Relaxed structures from a DFT study of an adlayer of atomic H on Al/Cu-terminated θ-CuAl2(101)

They can include metastable forms and reference structures, such as a clean host or a free molecule. Learned potentials proposed many of the starting structures, and made any amorphous part.

A slab (Al48Cu24H9), relaxed in rev-vdW-DF2 with the first 30 atoms held:
81
Lattice="12.0884 0 0 -3.0221 11.6434 0 0 0 22.5" pbc="T T F"
Al 3.979 2.763 6
Al 10.023 2.763 6
Al 0.957 6.644 6
Al 7.001 6.644 6
Al -2.065 10.525 6
Al 3.979 10.525 6
Cu 0 1.254 6.348
Cu 6.044 1.254 6.348
Cu 3.022 5.135 6.348
Cu 9.066 5.135 6.348
Cu 0 9.016 6.348
Cu 6.044 9.016 6.348
Al 0.957 3.626 6.696
Al 7.001 3.626 6.696
Al 3.979 7.507 6.696
Al 10.023 7.507 6.696
Al 0.957 11.388 6.696
Al 7.001 11.388 6.696
Al 2.065 1.235 7.896
Al 8.11 1.235 7.896
Al -0.957 5.116 7.896
Al 5.088 5.116 7.896
Al 2.065 8.997 7.896
Al 8.11 8.997 7.896
Cu 3.022 3.607 8.244
Cu 9.066 3.607 8.244
Cu 0 7.488 8.244
Cu 6.044 7.488 8.244
Cu 3.022 11.369 8.244
Cu 9.066 11.369 8.244
Al 5.052 2.092 8.578
Al 11.075 2.084 8.571
Al 2.013 5.968 8.576
Al 8.071 5.973 8.572
Al 5.047 9.845 8.59
Al -1.012 9.854 8.562
Al 0.933 3.615 9.724
Al 6.993 3.58 9.728
Al 3.958 7.454 9.728
Al 10.009 7.504 9.726
Al 0.937 11.364 9.715
Al 6.99 11.358 9.733
Cu 2.952 2.048 10.153
Cu 8.991 2.022 10.216
Cu -0.085 5.941 10.187
Cu 5.979 5.896 10.182
Cu 2.946 9.78 10.156
Cu 8.989 9.813 10.215
Al 7.055 0.38 10.446
Al 10.047 4.316 10.424
Al 7.038 8.193 10.416
Al 0.951 0.492 10.459
Al 4 4.324 10.483
Al 0.95 8.224 10.474
Al 5.019 1.909 11.533
Al 11.097 2.027 11.533
Al 8.067 5.893 11.479
Al -0.987 9.812 11.504
Al 2.003 5.825 11.586
Al 4.998 9.647 11.572
Cu 3.008 0.429 12.088
Cu -0.001 4.288 12.104
Cu 2.97 8.165 12.098
Cu 9.067 0.387 12.186
Al 7.553 2.351 12.241
Cu 6.044 4.294 12.162
Cu 9.104 8.175 12.18
Al 7.553 10.105 12.248
Al 1.597 2.494 12.264
Al -1.485 6.228 12.253
Al 4.585 6.379 12.257
Al 1.585 10.257 12.259
H 7.405 3.918 13.046
H 10.433 0.031 13.057
H -1.62 7.799 13.051
H 2.3 1.327 13.348
H 5.202 5.197 13.35
H 2.259 9.081 13.35
H 8.141 1.208 13.376
H -0.799 5.104 13.374
H 8.17 8.971 13.376

A slab (Al48Cu24H9), relaxed in rev-vdW-DF2 with the first 30 atoms held:
81
Lattice="12.0884 0 0 -3.0221 11.6434 0 0 0 22.5" pbc="T T F"
Al 3.979 2.763 6
Al 10.023 2.763 6
Al 0.957 6.644 6
Al 7.001 6.644 6
Al -2.065 10.525 6
Al 3.979 10.525 6
Cu 0 1.254 6.348
Cu 6.044 1.254 6.348
Cu 3.022 5.135 6.348
Cu 9.066 5.135 6.348
Cu 0 9.016 6.348
Cu 6.044 9.016 6.348
Al 0.957 3.626 6.696
Al 7.001 3.626 6.696
Al 3.979 7.507 6.696
Al 10.023 7.507 6.696
Al 0.957 11.388 6.696
Al 7.001 11.388 6.696
Al 2.065 1.235 7.896
Al 8.11 1.235 7.896
Al -0.957 5.116 7.896
Al 5.088 5.116 7.896
Al 2.065 8.997 7.896
Al 8.11 8.997 7.896
Cu 3.022 3.607 8.244
Cu 9.066 3.607 8.244
Cu 0 7.488 8.244
Cu 6.044 7.488 8.244
Cu 3.022 11.369 8.244
Cu 9.066 11.369 8.244
Al 5.032 2.079 8.588
Al 11.095 2.099 8.562
Al 2.028 5.979 8.562
Al 8.054 5.96 8.588
Al -1.012 9.841 8.588
Al 5.051 9.861 8.562
Al 0.948 3.607 9.717
Al 6.98 3.589 9.738
Al 3.97 7.488 9.717
Al 10.002 7.471 9.738
Al 0.936 11.352 9.738
Al 6.992 11.369 9.717
Cu 2.937 2.03 10.189
Cu 9.005 2.041 10.18
Cu -0.061 5.922 10.18
Cu 5.959 5.911 10.189
Cu 2.961 9.804 10.18
Cu 8.981 9.792 10.189
Al 0.985 0.4 10.444
Al 4.008 4.281 10.444
Al 7.03 8.163 10.444
Al 7.013 0.485 10.457
Al 10.034 4.366 10.457
Al 0.968 8.248 10.457
Al 11.101 2.031 11.451
Al 2.035 5.912 11.451
Al 5.057 9.793 11.451
Al 5.014 1.923 11.617
Al 8.036 5.804 11.617
Al -1.03 9.685 11.617
Cu 2.986 0.382 12.114
Cu 6.008 4.263 12.114
Cu 9.03 8.144 12.114
Cu 9.1 0.436 12.158
Al 1.532 2.352 12.248
Cu 0.033 4.317 12.158
Al 4.555 6.233 12.248
Cu 3.055 8.198 12.158
Al 7.577 10.114 12.248
Al 7.614 2.491 12.264
Al -1.453 6.372 12.264
Al 1.569 10.253 12.265
H 10.466 0.046 13.033
H 1.4 3.927 13.033
H 4.423 7.809 13.032
H 2.19 1.22 13.376
H 8.255 1.318 13.353
H 5.211 5.101 13.376
H -0.812 5.199 13.353
H 8.233 8.982 13.376
H 2.211 9.08 13.353

A slab (Al48Cu24H12), relaxed in rev-vdW-DF2 with the first 30 atoms held:
84
Lattice="12.0884 0 0 -3.0221 11.6434 0 0 0 22.5" pbc="T T F"
Al 3.979 2.763 6
Al 10.023 2.763 6
Al 0.957 6.644 6
Al 7.001 6.644 6
Al -2.065 10.525 6
Al 3.979 10.525 6
Cu 0 1.254 6.348
Cu 6.044 1.254 6.348
Cu 3.022 5.135 6.348
Cu 9.066 5.135 6.348
Cu 0 9.016 6.348
Cu 6.044 9.016 6.348
Al 0.957 3.626 6.696
Al 7.001 3.626 6.696
Al 3.979 7.507 6.696
Al 10.023 7.507 6.696
Al 0.957 11.388 6.696
Al 7.001 11.388 6.696
Al 2.065 1.235 7.896
Al 8.11 1.235 7.896
Al -0.957 5.116 7.896
Al 5.088 5.116 7.896
Al 2.065 8.997 7.896
Al 8.11 8.997 7.896
Cu 3.022 3.607 8.244
Cu 9.066 3.607 8.244
Cu 0 7.488 8.244
Cu 6.044 7.488 8.244
Cu 3.022 11.369 8.244
Cu 9.066 11.369 8.244
Al 5.037 2.096 8.57
Al 11.08 2.095 8.57
Al 2.014 5.976 8.57
Al 8.059 5.977 8.57
Al -1.007 9.858 8.57
Al 5.036 9.857 8.57
Al 0.936 3.604 9.726
Al 6.982 3.605 9.726
Al 3.958 7.484 9.725
Al 10.004 7.486 9.726
Al 0.937 11.367 9.727
Al 6.98 11.366 9.725
Cu 2.932 2.045 10.219
Cu 8.975 2.044 10.219
Cu -0.091 5.925 10.219
Cu 5.954 5.926 10.219
Cu 2.931 9.806 10.219
Cu 8.976 9.807 10.219
Al 0.959 0.462 10.421
Al 7.002 0.461 10.421
Al 3.982 4.343 10.421
Al 10.024 4.342 10.421
Al 0.958 8.223 10.421
Al 7.004 8.224 10.421
Al 5.029 2.027 11.493
Al 11.073 2.025 11.494
Al 2.007 5.907 11.493
Al 8.051 5.908 11.494
Al -1.015 9.79 11.493
Al 5.029 9.788 11.492
Cu 3.036 0.425 12.19
Cu 9.078 0.424 12.188
Cu 0.012 4.305 12.188
Cu 6.058 4.306 12.189
Cu 3.035 8.187 12.189
Cu 9.079 8.187 12.189
Al 1.515 2.374 12.257
Al 7.557 2.372 12.257
Al -1.509 6.253 12.257
Al 4.538 6.255 12.257
Al 1.514 10.134 12.257
Al 7.559 10.136 12.257
H 4.413 0.068 13.056
H 10.458 0.072 13.052
H 7.436 3.95 13.054
H 1.392 3.953 13.053
H -1.631 7.831 13.055
H 4.414 7.833 13.054
H 2.081 1.208 13.381
H 8.121 1.204 13.379
H -0.945 5.085 13.379
H 5.103 5.089 13.381
H 2.078 8.966 13.379
H 8.125 8.97 13.38

A slab (Al48Cu24H12), relaxed in rev-vdW-DF2 with the first 30 atoms held:
84
Lattice="12.0884 0 0 -3.0221 11.6434 0 0 0 22.5" pbc="T T F"
Al 3.979 2.763 6
Al 10.023 2.763 6
Al 0.957 6.644 6
Al 7.001 6.644 6
Al -2.065 10.525 6
Al 3.979 10.525 6
Cu 0 1.254 6.348
Cu 6.044 1.254 6.348
Cu 3.022 5.135 6.348
Cu 9.066 5.135 6.348
Cu 0 9.016 6.348
Cu 6.044 9.016 6.348
Al 0.957 3.626 6.696
Al 7.001 3.626 6.696
Al 3.979 7.507 6.696
Al 10.023 7.507 6.696
Al 0.957 11.388 6.696
Al 7.001 11.388 6.696
Al 2.065 1.235 7.896
Al 8.11 1.235 7.896
Al -0.957 5.116 7.896
Al 5.088 5.116 7.896
Al 2.065 8.997 7.896
Al 8.11 8.997 7.896
Cu 3.022 3.607 8.244
Cu 9.066 3.607 8.244
Cu 0 7.488 8.244
Cu 6.044 7.488 8.244
Cu 3.022 11.369 8.244
Cu 9.066 11.369 8.244
Al 5.034 2.098 8.567
Al 11.099 2.106 8.582
Al 2.01 5.969 8.587
Al 8.06 5.98 8.567
Al -1.007 9.864 8.564
Al 5.04 9.861 8.57
Al 6.982 3.598 9.723
Al 3.964 7.48 9.703
Al 10.012 7.489 9.724
Al 0.941 11.356 9.729
Al 6.983 11.368 9.711
Al 0.958 3.618 9.767
Cu 2.938 2.039 10.21
Cu 8.998 2.05 10.231
Cu -0.085 5.914 10.229
Cu 5.947 5.92 10.211
Cu 2.934 9.791 10.218
Cu 8.982 9.807 10.215
Al 7.024 0.449 10.421
Al 0.939 0.462 10.437
Al 3.921 4.37 10.437
Al 10.034 4.35 10.402
Al 7.003 8.223 10.416
Al 0.988 8.164 10.451
Al 5.045 2.032 11.463
Al 11.082 2.037 11.545
Al 8.049 5.91 11.475
Al -0.997 9.779 11.476
Al 5.025 9.774 11.506
Al 1.955 5.86 11.674
Cu 3.055 0.422 12.177
Cu 9.077 0.418 12.192
Al 1.488 2.358 12.247
Cu 6.065 4.307 12.179
Al 4.535 6.254 12.242
Cu 3.025 8.172 12.193
Cu 9.085 8.187 12.181
Al 7.56 10.133 12.245
Al 7.561 2.368 12.259
Cu 0.02 4.3 12.268
Al -1.53 6.236 12.262
Al 1.518 10.127 12.259
H 10.458 0.068 13.048
H 1.408 4.819 13.024
H -1.627 7.822 13.048
H 4.442 7.868 13.003
H 4.429 0.064 13.05
H 7.434 3.938 13.058
H 8.128 1.205 13.385
H 2.165 1.274 13.383
H -1.078 5.016 13.384
H 5.128 5.109 13.372
H 2.09 8.97 13.391
H 8.137 8.977 13.371

A slab (Al48Cu24H12), relaxed in rev-vdW-DF2 with the first 30 atoms held:
84
Lattice="12.0884 0 0 -3.0221 11.6434 0 0 0 22.5" pbc="T T F"
Al 3.979 2.763 6
Al 10.023 2.763 6
Al 0.957 6.644 6
Al 7.001 6.644 6
Al -2.065 10.525 6
Al 3.979 10.525 6
Cu 0 1.254 6.348
Cu 6.044 1.254 6.348
Cu 3.022 5.135 6.348
Cu 9.066 5.135 6.348
Cu 0 9.016 6.348
Cu 6.044 9.016 6.348
Al 0.957 3.626 6.696
Al 7.001 3.626 6.696
Al 3.979 7.507 6.696
Al 10.023 7.507 6.696
Al 0.957 11.388 6.696
Al 7.001 11.388 6.696
Al 2.065 1.235 7.896
Al 8.11 1.235 7.896
Al -0.957 5.116 7.896
Al 5.088 5.116 7.896
Al 2.065 8.997 7.896
Al 8.11 8.997 7.896
Cu 3.022 3.607 8.244
Cu 9.066 3.607 8.244
Cu 0 7.488 8.244
Cu 6.044 7.488 8.244
Cu 3.022 11.369 8.244
Cu 9.066 11.369 8.244
Al 5.045 2.103 8.573
Al 11.062 2.082 8.575
Al 2.025 5.979 8.587
Al 8.073 5.951 8.564
Al -1.008 9.869 8.557
Al 5.047 9.871 8.605
Al 0.936 3.59 9.711
Al 7.002 3.606 9.727
Al 3.968 7.484 9.717
Al 10.027 7.478 9.725
Al 0.943 11.349 9.72
Al 6.991 11.388 9.773
Cu 2.951 2.03 10.184
Cu 8.99 2.021 10.245
Cu -0.087 5.918 10.197
Cu 5.965 5.919 10.228
Cu 2.971 9.806 10.241
Cu 8.976 9.823 10.228
Al 7.191 8.09 10.345
Al 6.965 0.539 10.363
Al 3.984 4.339 10.416
Al 1.009 8.174 10.438
Al 0.903 0.538 10.461
Al 10.053 4.27 10.454
Al -0.988 9.797 11.439
Al 5.023 2.052 11.511
Al 8.066 5.821 11.543
Al 1.962 5.79 11.605
Al 11.062 1.997 11.707
H 6.204 8.862 11.672
Al 4.825 10.003 11.802
Cu -0.023 4.279 12.119
Cu 3.042 0.444 12.163
Cu 6.045 4.314 12.202
Cu 3.014 8.177 12.218
Cu 9.114 8.159 12.17
Al 7.514 10.113 12.241
Cu 9.12 0.434 12.34
Al 7.554 2.388 12.261
Al 1.59 2.516 12.26
Al -1.488 6.226 12.264
Al 4.498 6.244 12.251
Al 1.5 10.126 12.265
H 4.416 0.066 13.043
H 7.494 4.071 12.976
H 4.418 7.882 13.03
H 10.509 1.001 13.069
H -1.624 7.803 13.07
H 2.176 1.308 13.348
H 8.117 8.952 13.342
H 8.02 1.214 13.419
H -0.824 5.096 13.388
H 5.107 5.12 13.392
H 2.005 8.928 13.393

A slab (Al48Cu24H12), relaxed in rev-vdW-DF2 with the first 30 atoms held:
84
Lattice="12.0884 0 0 -3.0221 11.6434 0 0 0 22.5" pbc="T T F"
Al 3.979 2.763 6
Al 10.023 2.763 6
Al 0.957 6.644 6
Al 7.001 6.644 6
Al -2.065 10.525 6
Al 3.979 10.525 6
Cu 0 1.254 6.348
Cu 6.044 1.254 6.348
Cu 3.022 5.135 6.348
Cu 9.066 5.135 6.348
Cu 0 9.016 6.348
Cu 6.044 9.016 6.348
Al 0.957 3.626 6.696
Al 7.001 3.626 6.696
Al 3.979 7.507 6.696
Al 10.023 7.507 6.696
Al 0.957 11.388 6.696
Al 7.001 11.388 6.696
Al 2.065 1.235 7.896
Al 8.11 1.235 7.896
Al -0.957 5.116 7.896
Al 5.088 5.116 7.896
Al 2.065 8.997 7.896
Al 8.11 8.997 7.896
Cu 3.022 3.607 8.244
Cu 9.066 3.607 8.244
Cu 0 7.488 8.244
Cu 6.044 7.488 8.244
Cu 3.022 11.369 8.244
Cu 9.066 11.369 8.244
Al 5.05 2.102 8.568
Al 11.071 2.087 8.563
Al 2.01 5.968 8.567
Al 8.067 5.978 8.569
Al -0.996 9.87 8.561
Al 5.038 9.855 8.561
Al 0.929 3.604 9.715
Al 6.981 3.612 9.736
Al 10.01 7.494 9.726
Al 0.94 11.367 9.714
Al 6.979 11.367 9.718
Al 3.94 7.446 9.781
Cu 2.951 2.047 10.18
Cu 8.98 2.036 10.213
Cu -0.088 5.92 10.213
Cu 5.956 5.929 10.223
Cu 2.945 9.815 10.19
Cu 8.999 9.818 10.214
Al 6.996 0.476 10.417
Al 10.012 4.326 10.437
Al 3.936 4.396 10.411
Al 7.021 8.221 10.421
Al 0.964 0.494 10.459
Al 1.054 8.115 10.486
Al -0.958 9.788 11.443
Al 11.088 2.009 11.52
Al 5.04 2.058 11.468
Al 8.052 5.925 11.49
Al 5.064 9.819 11.452
Al 1.914 5.689 11.718
Cu -0.094 4.251 12.132
Cu 3.107 8.261 12.137
Cu 9.088 0.426 12.188
Cu 3.04 0.459 12.161
Cu 6.08 4.326 12.182
Cu 9.114 8.197 12.181
Al 7.585 10.144 12.249
Al 1.537 10.171 12.234
Al 7.572 2.371 12.258
Al 1.567 2.517 12.261
Al -1.512 6.232 12.27
Al 4.367 6.102 12.458
H 4.418 0.112 13.03
H 10.475 0.084 13.042
H 7.451 3.935 13.057
H 4.366 7.729 13.078
H -1.607 7.812 13.053
H 2.81 5.659 13.239
H 2.167 1.319 13.349
H 8.121 1.192 13.378
H -0.895 5.074 13.395
H 2.154 9.029 13.353
H 8.165 8.987 13.373
H 5.284 5.071 13.467

A slab (Al48Cu24H15), relaxed in rev-vdW-DF2 with the first 30 atoms held:
87
Lattice="12.0884 0 0 -3.0221 11.6434 0 0 0 22.5" pbc="T T F"
Al 3.979 2.763 6
Al 10.023 2.763 6
Al 0.957 6.644 6
Al 7.001 6.644 6
Al -2.065 10.525 6
Al 3.979 10.525 6
Cu 0 1.254 6.348
Cu 6.044 1.254 6.348
Cu 3.022 5.135 6.348
Cu 9.066 5.135 6.348
Cu 0 9.016 6.348
Cu 6.044 9.016 6.348
Al 0.957 3.626 6.696
Al 7.001 3.626 6.696
Al 3.979 7.507 6.696
Al 10.023 7.507 6.696
Al 0.957 11.388 6.696
Al 7.001 11.388 6.696
Al 2.065 1.235 7.896
Al 8.11 1.235 7.896
Al -0.957 5.116 7.896
Al 5.088 5.116 7.896
Al 2.065 8.997 7.896
Al 8.11 8.997 7.896
Cu 3.022 3.607 8.244
Cu 9.066 3.607 8.244
Cu 0 7.488 8.244
Cu 6.044 7.488 8.244
Cu 3.022 11.369 8.244
Cu 9.066 11.369 8.244
Al 5.056 2.077 8.563
Al 11.087 2.124 8.585
Al 2.059 5.949 8.566
Al 8.088 6.015 8.58
Al -0.993 9.845 8.591
Al 5.075 9.852 8.579
Al 7.045 3.637 9.717
Al 4.014 7.491 9.712
Al 0.971 11.379 9.704
Al 1.004 3.565 9.775
Al 10.056 7.46 9.819
Al 7.033 11.389 9.754
Cu -0.019 5.897 10.173
Cu 6.001 5.92 10.225
Cu 2.959 9.778 10.245
Cu 9.014 9.778 10.24
Cu 3.019 2.032 10.281
Cu 8.981 2.038 10.253
Al 4.243 4.165 10.316
Al 1.206 8.034 10.329
Al 7.145 0.303 10.383
Al 1.082 0.421 10.381
Al 10.006 4.361 10.472
Al 6.964 8.205 10.453
H 0.03 1.038 11.576
H 6.083 1.162 11.552
H 3.162 5.025 11.585
H 0.134 8.886 11.574
Al 8.077 5.879 11.653
Al 4.968 9.692 11.746
Al 10.888 2.149 11.929
Al -1.291 9.908 11.947
Cu -0.008 4.24 12.053
Al 1.653 5.982 12.111
Cu 2.951 0.388 12.239
Al 7.301 2.276 12.194
Al 4.399 6.222 12.156
Al 1.389 10.104 12.175
Al 7.482 10.077 12.238
Cu 9.051 0.414 12.281
Cu 6.101 4.364 12.299
Cu 9.103 8.118 12.316
Cu 2.974 8.156 12.338
Al 4.521 2.418 12.37
Al -1.469 6.15 12.404
Al 1.799 2.738 12.501
H 7.48 4.897 13.017
H 4.328 8.757 13.106
H 4.285 0.899 13.164
H 10.294 1.105 13.188
H 1.768 1.173 13.229
H -1.705 8.807 13.204
H 7.868 1.12 13.324
H 3.245 3.248 13.324
H 5.037 5.195 13.359
H 7.995 8.9 13.378
H 1.865 8.975 13.367

A slab (Al48Cu24H15), relaxed in rev-vdW-DF2 with the first 30 atoms held:
87
Lattice="12.0884 0 0 -3.0221 11.6434 0 0 0 22.5" pbc="T T F"
Al 3.979 2.763 6
Al 10.023 2.763 6
Al 0.957 6.644 6
Al 7.001 6.644 6
Al -2.065 10.525 6
Al 3.979 10.525 6
Cu 0 1.254 6.348
Cu 6.044 1.254 6.348
Cu 3.022 5.135 6.348
Cu 9.066 5.135 6.348
Cu 0 9.016 6.348
Cu 6.044 9.016 6.348
Al 0.957 3.626 6.696
Al 7.001 3.626 6.696
Al 3.979 7.507 6.696
Al 10.023 7.507 6.696
Al 0.957 11.388 6.696
Al 7.001 11.388 6.696
Al 2.065 1.235 7.896
Al 8.11 1.235 7.896
Al -0.957 5.116 7.896
Al 5.088 5.116 7.896
Al 2.065 8.997 7.896
Al 8.11 8.997 7.896
Cu 3.022 3.607 8.244
Cu 9.066 3.607 8.244
Cu 0 7.488 8.244
Cu 6.044 7.488 8.244
Cu 3.022 11.369 8.244
Cu 9.066 11.369 8.244
Al 5.05 2.068 8.57
Al 11.087 2.117 8.594
Al 2.023 5.933 8.586
Al 8.089 6.02 8.584
Al 5.05 9.842 8.557
Al -0.985 9.865 8.577
Al 7.035 3.639 9.723
Al 4.006 7.499 9.733
Al 10.05 7.513 9.747
Al 0.961 11.389 9.721
Al 7.012 11.36 9.724
Al 0.982 3.558 9.813
Cu 8.949 2.034 10.214
Cu -0.059 5.896 10.208
Cu 6 5.936 10.233
Cu 2.924 9.77 10.23
Cu 9.018 9.786 10.245
Cu 3.011 2.039 10.294
Al 4.268 4.153 10.309
Al 1.147 8.063 10.323
Al 7.102 0.299 10.391
Al 1.128 0.403 10.362
Al 9.969 4.369 10.426
Al 6.968 8.251 10.471
H 0.108 0.985 11.609
H 6.061 1.174 11.569
H 3.21 4.994 11.587
H 0.113 8.88 11.595
Al 8.02 5.883 11.682
Al 4.972 9.697 11.713
Al 10.911 2.057 11.772
Al 1.73 5.945 11.97
Al -1.308 9.917 11.979
Cu 9.015 0.397 12.121
Al 7.321 2.267 12.2
Cu -0.057 4.233 12.154
Al -1.549 6.213 12.24
Al 4.442 6.234 12.171
Al 1.385 10.091 12.191
Cu 2.961 0.381 12.262
Cu 6.1 4.344 12.328
Cu 2.985 8.148 12.297
Cu 9.048 8.155 12.302
Al 7.519 10.193 12.294
Al 4.524 2.412 12.375
Al 1.791 2.721 12.509
H 7.462 4.916 13.061
H 4.341 8.741 13.07
H 4.29 0.903 13.184
H 1.772 1.163 13.247
H -1.727 8.753 13.201
H 8.047 1.177 13.316
H 3.236 3.248 13.318
H -0.907 5.081 13.38
H 5.028 5.18 13.374
H 1.876 8.935 13.354
H 7.93 8.886 13.363

A slab (Al48Cu24H15), relaxed in rev-vdW-DF2 with the first 30 atoms held:
87
Lattice="12.0884 0 0 -3.0221 11.6434 0 0 0 22.5" pbc="T T F"
Al 3.979 2.763 6
Al 10.023 2.763 6
Al 0.957 6.644 6
Al 7.001 6.644 6
Al -2.065 10.525 6
Al 3.979 10.525 6
Cu 0 1.254 6.348
Cu 6.044 1.254 6.348
Cu 3.022 5.135 6.348
Cu 9.066 5.135 6.348
Cu 0 9.016 6.348
Cu 6.044 9.016 6.348
Al 0.957 3.626 6.696
Al 7.001 3.626 6.696
Al 3.979 7.507 6.696
Al 10.023 7.507 6.696
Al 0.957 11.388 6.696
Al 7.001 11.388 6.696
Al 2.065 1.235 7.896
Al 8.11 1.235 7.896
Al -0.957 5.116 7.896
Al 5.088 5.116 7.896
Al 2.065 8.997 7.896
Al 8.11 8.997 7.896
Cu 3.022 3.607 8.244
Cu 9.066 3.607 8.244
Cu 0 7.488 8.244
Cu 6.044 7.488 8.244
Cu 3.022 11.369 8.244
Cu 9.066 11.369 8.244
Al 5.058 2.132 8.603
Al 11.086 2.066 8.57
Al 2.001 5.99 8.575
Al 8.059 5.989 8.602
Al -0.993 9.833 8.559
Al 5.084 9.859 8.567
Al 0.966 3.602 9.727
Al 3.978 7.482 9.68
Al 10.033 7.49 9.74
Al 0.979 11.358 9.691
Al 7.008 3.618 9.765
Al 7.048 11.372 9.772
Cu 2.941 2.049 10.24
Cu -0.087 5.899 10.25
Cu 2.958 9.784 10.239
Cu 9.003 9.761 10.245
Al 7.233 0.299 10.334
Cu 9.025 2.025 10.294
Al 10.217 4.191 10.327
Cu 5.983 5.914 10.277
Al 1.173 0.261 10.365
Al 3.853 4.491 10.359
Al 6.985 8.224 10.399
Al 0.946 8.186 10.464
H 0.127 1.115 11.635
H 6.178 1.109 11.603
H 9.194 5.008 11.611
Al 1.913 5.895 11.733
Al -1.035 9.669 11.691
Al 5.004 9.672 11.652
Al 4.813 2.272 11.753
Al 10.815 2.154 12.027
Al 7.797 6.09 11.95
Cu 3.043 0.414 12.195
Al 1.425 2.324 12.225
Al 7.449 2.3 12.247
Al -1.598 6.206 12.215
Cu 2.983 8.177 12.221
Cu 9.062 0.364 12.336
Cu 0.018 4.283 12.337
Al 4.477 6.257 12.254
Cu 9.1 8.169 12.322
Al 1.504 10.143 12.251
Al 7.502 10.071 12.251
Cu 6.084 4.31 12.383
H 4.498 8.057 12.902
H 4.431 0.15 13.031
H 1.363 4.907 13.097
H -1.594 8.704 13.069
H 7.388 4.97 13.221
H 10.305 1.065 13.27
H 1.995 1.16 13.348
H 7.854 1.062 13.363
H -1.127 5.036 13.378
H 4.927 5.086 13.419
H 8.055 8.943 13.424
H 2.079 9.019 13.413

A slab (Al48Cu24H18), relaxed in rev-vdW-DF2 with the first 30 atoms held:
90
Lattice="12.0884 0 0 -3.0221 11.6434 0 0 0 22.5" pbc="T T F"
Al 3.979 2.763 6
Al 10.023 2.763 6
Al 0.957 6.644 6
Al 7.001 6.644 6
Al -2.065 10.525 6
Al 3.979 10.525 6
Cu 0 1.254 6.348
Cu 6.044 1.254 6.348
Cu 3.022 5.135 6.348
Cu 9.066 5.135 6.348
Cu 0 9.016 6.348
Cu 6.044 9.016 6.348
Al 0.957 3.626 6.696
Al 7.001 3.626 6.696
Al 3.979 7.507 6.696
Al 10.023 7.507 6.696
Al 0.957 11.388 6.696
Al 7.001 11.388 6.696
Al 2.065 1.235 7.896
Al 8.11 1.235 7.896
Al -0.957 5.116 7.896
Al 5.088 5.116 7.896
Al 2.065 8.997 7.896
Al 8.11 8.997 7.896
Cu 3.022 3.607 8.244
Cu 9.066 3.607 8.244
Cu 0 7.488 8.244
Cu 6.044 7.488 8.244
Cu 3.022 11.369 8.244
Cu 9.066 11.369 8.244
Al 5.051 2.135 8.6
Al 11.117 2.099 8.573
Al 2.033 5.942 8.574
Al 8.078 6.011 8.597
Al 5.075 9.848 8.57
Al -0.975 9.869 8.575
Al 7.026 3.644 9.748
Al 10.05 7.52 9.74
Al 0.982 11.409 9.72
Al 7.037 11.383 9.718
Al 0.998 3.593 9.793
Al 4.04 7.454 9.775
Cu -0.082 5.905 10.242
Cu 2.955 9.773 10.211
Cu 9.034 9.795 10.243
Cu 9.014 2.02 10.253
Cu 2.998 2.068 10.285
Cu 6.052 5.939 10.277
Al 1.175 8.034 10.339
Al 7.154 0.311 10.354
Al 1.085 0.429 10.36
Al 10.153 4.221 10.362
Al 3.979 4.421 10.408
Al 6.99 8.253 10.393
H 6.097 1.094 11.524
H 0.067 1.075 11.589
H 9.135 5.013 11.574
H 0.151 8.873 11.581
Al 2.065 5.864 11.701
Al 4.979 9.737 11.696
Al -1.261 9.914 11.925
Al 10.919 2.163 11.964
Cu 2.988 0.365 12.206
Al 7.248 2.228 12.175
Cu 6.04 4.272 12.217
Al 10.298 6.162 12.186
Cu 3.027 8.172 12.25
Al 1.425 10.099 12.172
Al 7.487 10.144 12.204
Cu 9.055 0.448 12.28
Cu 0.013 4.341 12.274
Al 4.407 2.493 12.379
Al 4.726 6.444 12.44
Al 7.443 6.402 12.409
Cu 9.081 8.227 12.395
Al 1.701 2.598 12.491
H 1.357 4.932 13.047
H 4.278 0.936 13.139
H 7.337 4.837 13.142
H 4.343 8.775 13.056
H 1.758 1.028 13.215
H 10.319 1.083 13.199
H -1.663 8.816 13.209
H 7.876 1.136 13.33
H 4.865 4.913 13.25
H -1.1 5.106 13.34
H 6.11 7.079 13.348
H 1.912 8.935 13.324
H 3.097 3.177 13.365
H 8.043 9.089 13.437
